Relaxed structures: P41212 TeO2(110) on R-3m RbLaSe2(0001)

2 cells of TeO2(110) on 6 of RbLaSe2(0001), with [001] along [1-100]; the film is strained by +1.2% and −1.3% in the plane and −0.2% along its normal. The learned potential PET-MAD placed the film on the substrate, for up to three pairs of terminations. DFT then relaxed up to 6 Å on each side of the interface, with the rest of the substrate held and the rest of the film rigid, and the same atoms of each slab alone.

The interface (18 La, 96 O, 18 Rb, 36 Se and 48 Te atoms), relaxed in r2SCAN+rVV10:
216
Lattice="-6.6642 -3.8476 0 6.6642 -11.5427 0 0 0 57.6" pbc="T T F"
Rb 2.189 -11.564 6.764
Rb -0.032 -7.716 6.764
Rb -2.254 -3.869 6.764
Se 0 -12.825 8.805
Se 4.432 -12.83 8.764
Se -2.221 -8.977 8.805
Se 2.211 -8.982 8.764
Se -4.442 -5.13 8.805
Se -0.01 -5.135 8.764
La 2.197 -14.12 10.405
La -0.025 -10.273 10.405
La 4.462 -10.25 10.366
La -2.246 -6.425 10.405
La 2.24 -6.402 10.366
La 0.019 -2.554 10.366
Se 2.221 -11.543 11.996
Se 0 -7.695 11.996
Se 4.443 -7.695 11.996
Se -2.221 -3.848 11.996
Se 2.221 -3.848 11.996
Se 0 0 11.996
Rb 0 -12.825 14.324
Rb -2.221 -8.978 14.324
Rb 2.221 -8.978 14.324
Rb -4.443 -5.13 14.324
Rb 0 -5.13 14.324
Rb -2.221 -1.283 14.324
Se 0 -10.26 16.653
Se 4.443 -10.26 16.653
Se -2.221 -6.413 16.653
Se 2.221 -6.413 16.653
Se -4.443 -2.565 16.653
Se 0 -2.565 16.653
La 2.221 -11.543 18.267
La 0 -7.695 18.267
La 4.443 -7.695 18.267
La -2.221 -3.848 18.267
La 2.221 -3.848 18.267
La 0 0 18.267
Se 0 -12.825 19.882
Se -2.221 -8.978 19.882
Se 2.221 -8.978 19.882
Se -4.443 -5.13 19.882
Se 0 -5.13 19.882
Se -2.221 -1.283 19.882
Rb 0 -10.26 22.211
Rb 4.443 -10.26 22.211
Rb -2.221 -6.413 22.211
Rb 2.221 -6.413 22.211
Rb -4.443 -2.565 22.211
Rb 0 -2.565 22.211
Se -2.217 -11.547 24.52
Se 2.269 -11.524 24.524
Se 0.01 -7.696 24.501
Se -2.233 -3.865 24.519
Se 2.19 -3.853 24.52
Se 0.001 -0.01 24.539
La 0.053 -12.796 26.087
La -2.236 -8.955 26.124
La 2.214 -8.947 26.133
La -0.033 -5.16 26.132
La -2.213 -1.337 26.141
La -4.44 -5.158 26.169
Se 4.515 -10.279 27.676
Se -0.006 -10.182 27.655
Se -2.223 -6.448 27.725
Se -4.429 -2.583 27.724
Se 2.189 -6.395 27.782
Se -0.016 -2.614 27.793
Rb 0.9 -12.094 30.101
Rb -2.232 -4.021 30.158
O 4.644 -8.36 30.311
Rb 0.136 -7.662 30.262
Te -2.533 -10.206 30.442
Te 1.641 -3.956 30.352
Te 4.251 -10.172 30.486
Te -5.931 -4.378 30.469
O -4.61 -6.016 30.688
O -0.595 -14.32 30.817
O -3.273 -8.269 30.844
O 2.698 -6.908 31.542
O -4.671 -3.494 31.547
O -0.421 -1.449 31.637
O -1.098 -9.903 31.651
O -1.423 -6.203 32.068
O 0.694 -4.219 32.069
O 3.849 -9.897 32.432
O 1.858 -12.1 32.457
O -2.111 -3.675 32.943
O 1.25 -9.513 33.073
Te -0.53 -5.221 33.299
O 4.231 -12.463 33.419
O 0.832 -6.744 33.391
Te 2.745 -11.008 33.608
Te -0.527 -9.247 33.64
Te -3.845 -3.332 33.586
Te 2.675 -7.085 33.663
Te -0.627 -1.34 33.72
Te -0.467 -12.926 33.834
Te -3.779 -7.082 33.803
O 0.08 -14.987 33.897
O -3.278 -9.209 33.898
O -4.39 -5.117 33.974
O -1.069 -10.964 34.211
O 0.972 -12.632 35.03
O 4.797 -9.499 35.032
O -2.311 -6.759 34.955
O 1.486 -3.643 35
O 0.205 -9.158 35.638
O -3.078 -3.374 35.588
O 2.248 -7.018 35.723
O -1.068 -1.204 35.79
O 3.086 -12.368 36.6
O 2.646 -9.621 36.619
O -0.246 -6.597 36.6
O -0.686 -3.85 36.619
Te 1.196 -8.111 36.858
Te -2.136 -2.34 36.858
Te 1.272 -12.069 37.036
Te 4.465 -9.916 37.047
Te -2.061 -6.297 37.036
Te 1.133 -4.144 37.047
Te -2.134 -10.032 37.201
Te -5.467 -4.261 37.201
O 0.579 -13.807 37.397
O -1.521 -12.024 37.426
O -2.753 -8.035 37.397
O -4.853 -6.253 37.426
O -0.702 -9.595 38.358
O 3.103 -6.59 38.376
O -4.034 -3.824 38.358
O -0.229 -0.819 38.376
O 1.85 -12.116 39.071
O 3.894 -9.877 39.086
O -1.483 -6.345 39.071
O 0.561 -4.105 39.086
O 4.312 -12.507 39.989
O 1.42 -9.483 39.971
O 0.98 -6.736 39.989
O -1.912 -3.711 39.971
Te 2.863 -10.997 40.228
Te -0.47 -5.226 40.228
Te -0.394 -9.183 40.407
Te 2.799 -7.03 40.418
Te -3.727 -3.412 40.407
Te -0.533 -1.259 40.418
Te -0.468 -12.918 40.572
Te -3.801 -7.146 40.572
O 0.145 -14.91 40.797
O -1.087 -10.921 40.767
O -3.187 -9.139 40.797
O -4.419 -5.15 40.767
O 0.964 -12.481 41.728
O 4.769 -9.476 41.746
O -2.368 -6.71 41.728
O 1.437 -3.704 41.746
O 0.183 -9.23 42.441
O -3.149 -3.459 42.441
O 2.228 -6.991 42.456
O -1.105 -1.22 42.456
O 3.086 -12.368 43.341
O -0.246 -6.597 43.341
O 2.646 -9.621 43.359
O -0.686 -3.85 43.359
Te 1.196 -8.111 43.598
Te -2.136 -2.34 43.598
Te 1.272 -12.069 43.777
Te 4.465 -9.916 43.788
Te -2.061 -6.297 43.777
Te 1.133 -4.144 43.788
Te -2.134 -10.032 43.942
Te -5.467 -4.261 43.942
O 0.579 -13.807 44.137
O -2.753 -8.035 44.137
O -1.521 -12.024 44.167
O -4.853 -6.253 44.167
O -0.642 -9.62 45.047
O -3.974 -3.848 45.047
O 3.164 -6.517 45.21
O -0.168 -0.746 45.21
O 1.839 -12.02 45.8
O 3.824 -9.824 45.818
O -1.494 -6.249 45.8
O 0.492 -4.052 45.818
O 4.312 -12.432 46.623
O 0.98 -6.661 46.623
O 1.322 -9.502 46.932
O -2.01 -3.731 46.932
Te 2.884 -10.986 47.012
Te -0.448 -5.215 47.012
Te -0.542 -9.246 47.126
Te -3.874 -3.475 47.126
Te 2.742 -7.094 47.221
Te -0.59 -1.323 47.221
Te -0.655 -13.036 47.33
Te -3.988 -7.265 47.33
O -1.181 -11.004 47.354
O -4.513 -5.233 47.354
O 0.008 -15.018 47.785
O -3.324 -9.246 47.785
O 0.932 -12.528 48.523
O 4.635 -9.416 48.496
O -2.4 -6.757 48.523
O 1.303 -3.644 48.496
O 1.79 -7.358 49.187
O -1.542 -1.586 49.187
O -0.429 -9.288 49.255
O -3.761 -3.517 49.255
O 1.935 -10.267 50.064
O -1.398 -4.496 50.064
Te 1.059 -11.92 50.332
Te 0.84 -8.439 50.349
Te -2.273 -6.149 50.332
Te -2.492 -2.667 50.349
O 2.621 -12.803 50.843
O -0.712 -7.032 50.843

The strained slab of P41212 TeO2(110) alone (96 O and 48 Te atoms), relaxed in r2SCAN+rVV10:
144
Lattice="-6.6642 -3.8476 0 6.6642 -11.5427 0 0 0 34.56" pbc="T T F"
O 4.52 -8.385 6.877
O 1.191 -2.612 6.878
Te -2.588 -10.177 7.358
Te 4.492 -10.17 7.363
Te -5.92 -4.404 7.359
Te 1.161 -4.397 7.363
O -0.313 -14.113 7.608
O -3.645 -8.343 7.609
O -1.171 -9.837 8.485
O 2.737 -7.005 8.466
O -4.503 -4.062 8.484
O -0.594 -1.234 8.466
O 1.813 -12.163 9.164
O 3.914 -9.994 9.163
O -1.519 -6.393 9.163
O 0.582 -4.223 9.163
O 1.276 -9.551 9.906
O -2.055 -3.779 9.906
O 4.181 -12.559 10.33
O 0.849 -6.789 10.331
Te 2.67 -11.11 10.353
Te -0.663 -5.34 10.352
Te -0.482 -9.212 10.468
Te -3.813 -3.44 10.467
Te 2.68 -7.112 10.587
Te -0.652 -1.34 10.587
Te -0.462 -12.905 10.695
Te -3.794 -7.134 10.695
O 0.065 -14.993 10.758
O -3.267 -9.223 10.757
O -1.03 -10.941 11.031
O -4.361 -5.17 11.029
O 1.008 -12.612 11.866
O 4.809 -9.475 11.902
O -2.323 -6.841 11.866
O 1.478 -3.703 11.902
O 0.231 -9.133 12.478
O -3.1 -3.362 12.478
O 2.276 -6.998 12.644
O -1.056 -1.226 12.644
O 3.085 -12.367 13.48
O 2.645 -9.62 13.498
O -0.247 -6.595 13.48
O -0.687 -3.848 13.498
Te 1.196 -8.11 13.737
Te -2.136 -2.338 13.737
Te 1.271 -12.067 13.916
Te 4.464 -9.914 13.927
Te -2.061 -6.296 13.916
Te 1.132 -4.143 13.927
Te -2.135 -10.03 14.081
Te -5.467 -4.259 14.081
O 0.579 -13.805 14.276
O -1.521 -12.023 14.306
O -2.753 -8.034 14.276
O -4.853 -6.251 14.306
O -0.703 -9.594 15.237
O -4.035 -3.822 15.237
O 3.102 -6.588 15.256
O -0.23 -0.817 15.256
O 1.849 -12.114 15.95
O -1.483 -6.343 15.95
O 3.893 -9.875 15.965
O 0.561 -4.104 15.965
O 1.419 -9.481 16.85
O -1.913 -3.71 16.85
O 4.311 -12.505 16.869
O 0.979 -6.734 16.869
Te 2.862 -10.995 17.108
Te -0.47 -5.224 17.108
Te -0.395 -9.182 17.286
Te 2.798 -7.028 17.297
Te -3.727 -3.41 17.286
Te -0.534 -1.257 17.297
Te -0.469 -12.916 17.451
Te -3.801 -7.145 17.451
O -1.087 -10.919 17.646
O -4.42 -5.148 17.646
O 0.145 -14.908 17.676
O -3.187 -9.137 17.676
O 0.963 -12.479 18.607
O 4.768 -9.474 18.626
O -2.369 -6.708 18.607
O 1.436 -3.703 18.626
O 0.183 -9.229 19.32
O 2.227 -6.989 19.336
O -3.149 -3.457 19.32
O -1.105 -1.218 19.336
O 3.085 -12.367 20.22
O 2.645 -9.62 20.239
O -0.247 -6.595 20.22
O -0.687 -3.848 20.239
Te 1.196 -8.11 20.478
Te -2.136 -2.338 20.478
Te 1.271 -12.067 20.656
Te 4.464 -9.914 20.667
Te -2.061 -6.296 20.656
Te 1.132 -4.143 20.667
Te -2.135 -10.03 20.821
Te -5.467 -4.259 20.821
O 0.579 -13.805 21.016
O -1.521 -12.023 21.046
O -2.753 -8.034 21.016
O -4.853 -6.251 21.046
O -0.642 -9.618 21.926
O -3.974 -3.847 21.926
O 3.163 -6.515 22.089
O -0.169 -0.744 22.089
O 1.838 -12.019 22.679
O 3.824 -9.822 22.697
O -1.494 -6.247 22.679
O 0.492 -4.051 22.697
O 4.312 -12.431 23.502
O 0.98 -6.659 23.502
O 1.321 -9.501 23.812
O -2.011 -3.729 23.812
Te 2.883 -10.985 23.891
Te -0.449 -5.213 23.891
Te -0.542 -9.245 24.005
Te -3.875 -3.474 24.005
Te 2.742 -7.093 24.1
Te -0.59 -1.322 24.1
Te -0.656 -13.035 24.209
O -1.181 -11.002 24.233
Te -3.988 -7.263 24.209
O -4.514 -5.231 24.233
O 0.008 -15.016 24.664
O -3.324 -9.245 24.664
O 0.932 -12.527 25.402
O 4.634 -9.414 25.375
O -2.4 -6.756 25.402
O 1.302 -3.643 25.375
O -0.43 -9.287 26.135
O 1.789 -7.356 26.066
O -3.762 -3.515 26.135
O -1.543 -1.585 26.066
O 1.934 -10.266 26.944
O -1.398 -4.494 26.944
Te 1.059 -11.918 27.212
Te 0.839 -8.437 27.228
Te -2.273 -6.147 27.212
Te -2.493 -2.666 27.228
O 2.62 -12.802 27.722
O -0.712 -7.03 27.722

The interface (18 La, 96 O, 18 Rb, 36 Se and 48 Te atoms), relaxed in r2SCAN+rVV10:
216
Lattice="-6.6642 -3.8476 0 6.6642 -11.5427 0 0 0 57.6" pbc="T T F"
Rb 2.189 -11.564 6.65
Rb -0.032 -7.716 6.65
Rb -2.254 -3.869 6.65
Se 4.432 -12.83 8.65
Se 2.211 -8.982 8.65
Se -0.01 -5.135 8.65
Se 0 -12.825 8.691
Se -2.221 -8.977 8.691
Se -4.442 -5.13 8.691
La 2.197 -14.12 10.291
La -0.025 -10.273 10.291
La 4.462 -10.25 10.251
La -2.246 -6.425 10.291
La 2.24 -6.402 10.251
La 0.019 -2.554 10.251
Se 2.221 -11.543 11.882
Se 0 -7.695 11.882
Se 4.443 -7.695 11.882
Se -2.221 -3.848 11.882
Se 2.221 -3.848 11.882
Se 0 0 11.882
Rb 0 -12.825 14.21
Rb -2.221 -8.978 14.21
Rb 2.221 -8.978 14.21
Rb -4.443 -5.13 14.21
Rb 0 -5.13 14.21
Rb -2.221 -1.283 14.21
Se 0 -10.26 16.539
Se 4.443 -10.26 16.539
Se -2.221 -6.413 16.539
Se 2.221 -6.413 16.539
Se -4.443 -2.565 16.539
Se 0 -2.565 16.539
La 2.221 -11.543 18.153
La 0 -7.695 18.153
La 4.443 -7.695 18.153
La -2.221 -3.848 18.153
La 2.221 -3.848 18.153
La 0 0 18.153
Se 0 -12.825 19.768
Se -2.221 -8.978 19.768
Se 2.221 -8.978 19.768
Se -4.443 -5.13 19.768
Se 0 -5.13 19.768
Se -2.221 -1.283 19.768
Rb 0 -10.26 22.096
Rb 4.443 -10.26 22.096
Rb -2.221 -6.413 22.096
Rb 2.221 -6.413 22.096
Rb -4.443 -2.565 22.096
Rb 0 -2.565 22.096
Se 2.235 -11.603 24.313
Se -2.176 -3.78 24.365
Se 0.003 -0.032 24.362
Se -2.261 -11.451 24.455
Se -4.406 -7.713 24.505
Se -0.113 -7.703 24.464
La -0.02 -12.844 25.944
La 2.174 -9.063 25.86
La -0.041 -5.124 25.939
La 4.433 -12.764 26.015
La -4.393 -5.07 25.969
La -2.268 -8.928 26.396
Se 4.39 -10.125 27.484
Se 0.055 -10.408 27.598
Se 1.995 -6.689 27.635
Se -2.205 -6.199 27.578
Se -4.377 -2.539 27.561
Se 0.061 -2.478 27.72
O -2.465 -8.928 29.005
Te -2.652 -10.63 29.679
O 0.106 -14.886 29.777
Rb -2.203 -3.847 29.833
Rb -0.052 -8.018 29.995
Te -5.741 -4.953 30.233
Te 1.439 -4.793 30.207
Rb 0.776 -12.281 30.283
Te 4.697 -11.421 30.362
O 2.503 -6.313 30.857
O -0.844 -1.545 30.885
O -0.089 -5.398 31.037
O -1.485 -10.267 31.271
O 3.284 -12.095 31.529
O 5.06 -9.975 31.501
O 2.021 -3.565 31.531
O -5.379 -4.499 32.139
O 1.002 -9.693 32.172
O -2.579 -3.698 32.387
O -1.158 -7.835 32.679
O -0.283 -11.998 33.027
Te -0.622 -9.949 32.97
O 1.894 -13.696 33.131
O -3.347 -6.106 33.379
Te 2.693 -12.011 33.476
Te -4.089 -7.832 33.52
Te -0.695 -6.203 33.474
Te -4.007 -4.072 33.457
Te -0.843 -13.725 33.551
Te 2.586 -8.088 33.672
O 1.143 -6.561 33.727
Te -0.753 -2.329 33.705
O 4.488 -12.38 33.973
O 4.01 -9.612 34.031
O 0.768 -3.804 33.999
O 1.487 -9.084 34.837
O 3.588 -7.003 34.856
O -1.732 -3.416 34.91
O 0.274 -1.245 34.888
O -1.014 -6.825 35.38
O -0.495 -13.226 35.516
O 2.396 -12.538 35.566
O -3.852 -7.537 35.603
O 0.358 -10.883 36.448
O -2.974 -5.111 36.448
O -1.801 -9.128 36.467
O -5.133 -3.357 36.467
Te 0.948 -12.889 36.706
Te -2.384 -7.118 36.706
Te -2.456 -10.851 36.895
Te 1.005 -9.162 36.884
Te -5.788 -5.079 36.895
Te -2.327 -3.39 36.884
Te 4.277 -10.965 37.049
Te 0.944 -5.194 37.049
O 2.857 -9.431 37.244
O -0.475 -3.659 37.244
O 2.363 -6.721 37.274
O -0.969 -0.95 37.274
O 3.183 -11.987 38.205
O 5.342 -9.932 38.224
O -0.15 -6.216 38.205
O 2.009 -4.161 38.224
O -2.204 -10.336 38.934
O 0.757 -9.686 38.918
O -5.536 -4.565 38.934
O -2.575 -3.914 38.918
O 2.024 -13.768 39.818
O -0.135 -12.014 39.837
O -1.308 -7.997 39.818
O -3.467 -6.242 39.837
Te -0.718 -10.004 40.076
Te -4.05 -4.232 40.076
Te -0.79 -13.736 40.265
Te 2.671 -12.047 40.254
Te -4.122 -7.965 40.265
Te -0.661 -6.276 40.254
Te 2.611 -8.079 40.419
Te -0.722 -2.308 40.419
O 4.523 -12.317 40.614
O 4.029 -9.607 40.644
O 1.191 -6.545 40.614
O 0.697 -3.836 40.644
O 1.517 -9.101 41.575
O 3.675 -7.046 41.594
O -1.816 -3.33 41.575
O 0.343 -1.275 41.594
O -0.538 -13.222 42.304
O 2.423 -12.572 42.288
O -3.87 -7.451 42.304
O -0.909 -6.8 42.288
O 0.358 -10.883 43.188
O -1.801 -9.128 43.207
O -2.974 -5.111 43.188
O -5.133 -3.357 43.207
Te 0.948 -12.889 43.446
Te -2.384 -7.118 43.446
Te -2.456 -10.851 43.635
Te 1.005 -9.162 43.624
Te -5.788 -5.079 43.635
Te -2.327 -3.39 43.624
Te 4.277 -10.965 43.789
Te 0.944 -5.194 43.789
O 2.857 -9.431 43.984
O 2.363 -6.721 44.014
O -0.475 -3.659 43.984
O -0.969 -0.95 44.014
O 3.245 -12.007 44.993
O 5.353 -9.92 44.953
O -0.087 -6.235 44.993
O 2.021 -4.149 44.953
O 0.663 -9.694 45.646
O -2.669 -3.922 45.646
O -2.227 -10.327 45.654
O -5.559 -4.555 45.654
O 1.98 -13.738 46.513
O -1.352 -7.967 46.513
O -0.221 -11.984 46.639
O -3.553 -6.213 46.639
Te -0.792 -9.97 46.853
Te -4.124 -4.198 46.853
Te -0.864 -13.724 47.043
Te 2.631 -12.013 46.998
Te -4.196 -7.952 47.043
Te -0.701 -6.242 46.998
Te 2.673 -7.931 47.152
Te -0.659 -2.16 47.152
O 3.963 -9.586 47.283
O 0.631 -3.815 47.283
O 4.401 -12.349 47.529
O 1.069 -6.577 47.529
O 3.671 -6.938 48.31
O 0.339 -1.167 48.31
O 1.661 -9.141 48.371
O -1.671 -3.37 48.371
O 2.15 -12.632 49.048
O -1.182 -6.86 49.048
O -0.675 -13.215 49.123
O -4.007 -7.444 49.123
O 0.12 -10.64 49.965
O -3.212 -4.869 49.965
Te 0.676 -12.503 50.177
Te -2.656 -6.732 50.177
Te 1.367 -9.123 50.282
Te -1.965 -3.351 50.282
O 2.728 -10.08 50.97
O -0.605 -4.308 50.97

The strained slab of P41212 TeO2(110) alone (96 O and 48 Te atoms), relaxed in r2SCAN+rVV10:
144
Lattice="-6.6642 -3.8476 0 6.6642 -11.5427 0 0 0 34.56" pbc="T T F"
O 0.865 -14.855 6.496
O -2.469 -9.085 6.496
Te -2.294 -10.67 7.305
Te -5.625 -4.898 7.305
Te 4.487 -11.441 7.39
Te 1.154 -5.67 7.39
O 2.455 -7.104 7.659
O -0.876 -1.331 7.658
O 3.161 -12.189 8.432
O -0.172 -6.418 8.432
O 5.111 -10.088 8.48
O 1.779 -4.318 8.48
O -2.116 -10.247 9.163
O 0.784 -9.651 9.239
O -5.448 -4.475 9.163
O -2.548 -3.879 9.239
O -0.235 -12.089 9.99
O -3.567 -6.318 9.991
O 1.993 -13.845 10.276
O -1.339 -8.073 10.276
Te -0.564 -10.015 10.393
Te -3.896 -4.243 10.393
Te 2.659 -12.116 10.517
Te -0.673 -6.345 10.517
Te -0.792 -13.781 10.558
Te -4.125 -8.01 10.558
Te 2.605 -8.157 10.716
Te -0.727 -2.386 10.716
O 4.485 -12.411 10.89
O 1.153 -6.64 10.891
O 4.049 -9.66 11.011
O 0.717 -3.888 11.011
O 1.548 -9.184 11.903
O 3.6 -7.067 11.909
O -1.784 -3.413 11.903
O 0.268 -1.295 11.909
O -0.473 -13.233 12.537
O -3.805 -7.462 12.537
O 2.394 -12.498 12.595
O -0.938 -6.727 12.595
O 0.354 -10.886 13.491
O -1.805 -9.132 13.509
O -2.978 -5.115 13.491
O -5.137 -3.361 13.509
Te 0.944 -12.893 13.748
Te -2.388 -7.122 13.748
Te -2.459 -10.855 13.938
Te 1.002 -9.166 13.927
Te -5.791 -5.083 13.938
Te -2.33 -3.394 13.927
Te 4.273 -10.969 14.091
Te 0.941 -5.197 14.091
O 2.854 -9.435 14.287
O 2.36 -6.725 14.316
O -0.479 -3.663 14.287
O -0.972 -0.954 14.316
O 3.179 -11.991 15.248
O -0.153 -6.22 15.248
O 5.338 -9.936 15.266
O 2.006 -4.165 15.266
O -2.207 -10.34 15.976
O 0.754 -9.69 15.961
O -5.539 -4.569 15.976
O -2.578 -3.918 15.961
O 2.021 -13.772 16.861
O -0.138 -12.018 16.879
O -1.312 -8.001 16.861
O -3.471 -6.246 16.879
Te -0.722 -10.007 17.118
Te -4.054 -4.236 17.118
Te -0.793 -13.74 17.308
Te 2.668 -12.051 17.297
Te -4.125 -7.969 17.308
Te -0.664 -6.28 17.297
Te 2.607 -8.083 17.462
Te -0.725 -2.312 17.462
O 4.52 -12.32 17.657
O 4.026 -9.611 17.687
O 1.188 -6.549 17.657
O 0.694 -3.84 17.687
O 1.513 -9.105 18.618
O 3.672 -7.05 18.637
O -1.819 -3.334 18.618
O 0.34 -1.279 18.637
O -0.541 -13.226 19.346
O 2.42 -12.575 19.331
O -3.873 -7.455 19.346
O -0.912 -6.804 19.331
O 0.354 -10.886 20.231
O -1.805 -9.132 20.25
O -2.978 -5.115 20.231
O -5.137 -3.361 20.25
Te 0.944 -12.893 20.488
Te -2.388 -7.122 20.488
Te -2.459 -10.855 20.678
Te 1.002 -9.166 20.667
Te -5.791 -5.083 20.678
Te -2.33 -3.394 20.667
Te 4.273 -10.969 20.832
Te 0.941 -5.197 20.832
O 2.854 -9.435 21.027
O -0.479 -3.663 21.027
O 2.36 -6.725 21.057
O -0.972 -0.954 21.057
O 3.242 -12.01 22.036
O 5.35 -9.924 21.996
O -0.09 -6.239 22.036
O 2.018 -4.153 21.996
O -2.23 -10.331 22.697
O 0.659 -9.698 22.688
O -5.563 -4.559 22.697
O -2.673 -3.926 22.688
O 1.977 -13.742 23.556
O -1.355 -7.971 23.556
O -0.224 -11.988 23.681
O -3.557 -6.217 23.681
Te -0.795 -9.974 23.895
Te -4.127 -4.202 23.895
Te 2.628 -12.017 24.041
Te -0.704 -6.246 24.041
Te -0.867 -13.728 24.085
Te -4.199 -7.956 24.085
Te 2.669 -7.935 24.195
Te -0.663 -2.164 24.195
O 3.96 -9.59 24.325
O 0.628 -3.819 24.325
O 4.398 -12.353 24.572
O 1.066 -6.581 24.572
O 1.658 -9.145 25.414
O 3.668 -6.942 25.353
O -1.674 -3.374 25.414
O 0.336 -1.171 25.353
O 2.146 -12.636 26.09
O -1.186 -6.864 26.09
O -0.678 -13.219 26.166
O -4.011 -7.448 26.166
O 0.116 -10.644 27.008
O -3.216 -4.873 27.008
Te 0.673 -12.507 27.219
Te -2.659 -6.736 27.219
Te 1.364 -9.127 27.324
Te -1.968 -3.355 27.324
O 2.724 -10.084 28.012
O -0.608 -4.312 28.012
